Relaxed structures from a DFT study of the gas-phase reaction WCl5 + cyclo[OSiH2OSiH2] → W(OSiH2OSiH2Cl)Cl4; second reactant: a molecular model of a siloxane ring of two Si, surface modeled: silica

They can include metastable forms and fragments. Learned potentials proposed many of the starting structures.

A free molecule (5 Cl, 4 H, 2 O, 2 Si and 1 W atoms, doublet), relaxed in ωB97X-D3(BJ):
14
pbc="F F F"
W -0.344 1.702 1.31
Cl -0.036 3.934 1.254
Cl 1.495 1.486 -0.103
Cl -2.005 2.014 2.871
Cl 0.752 0.412 2.798
O -1.426 0.931 0.097
Si -1.232 -0.206 -1.138
H -0.604 0.501 -2.265
H -2.592 -0.699 -1.413
O -0.319 -1.405 -0.552
Si 1.186 -2.058 -0.569
H 1.03 -3.525 -0.584
H 1.962 -1.582 0.587
Cl 2.134 -1.504 -2.293

The reactants' complex (5 Cl, 4 H, 2 O, 2 Si and 1 W atoms, doublet), relaxed in ωB97X-D3(BJ):
14
pbc="F F F"
W 0.843 1.348 0.843
Cl 1.91 3.099 1.707
Cl 0.432 0.208 2.797
Cl -1.339 2.142 0.998
Cl 2.658 -0.079 0.542
Cl 1.037 2.144 -1.306
O -1.218 -1.941 -1.261
Si -1.772 -0.52 -0.584
H -2.67 -0.728 0.561
H -2.234 0.459 -1.577
O -0.149 -0.25 -0.094
Si 0.377 -1.712 -0.824
H 1.268 -1.485 -1.97
H 0.858 -2.685 0.167
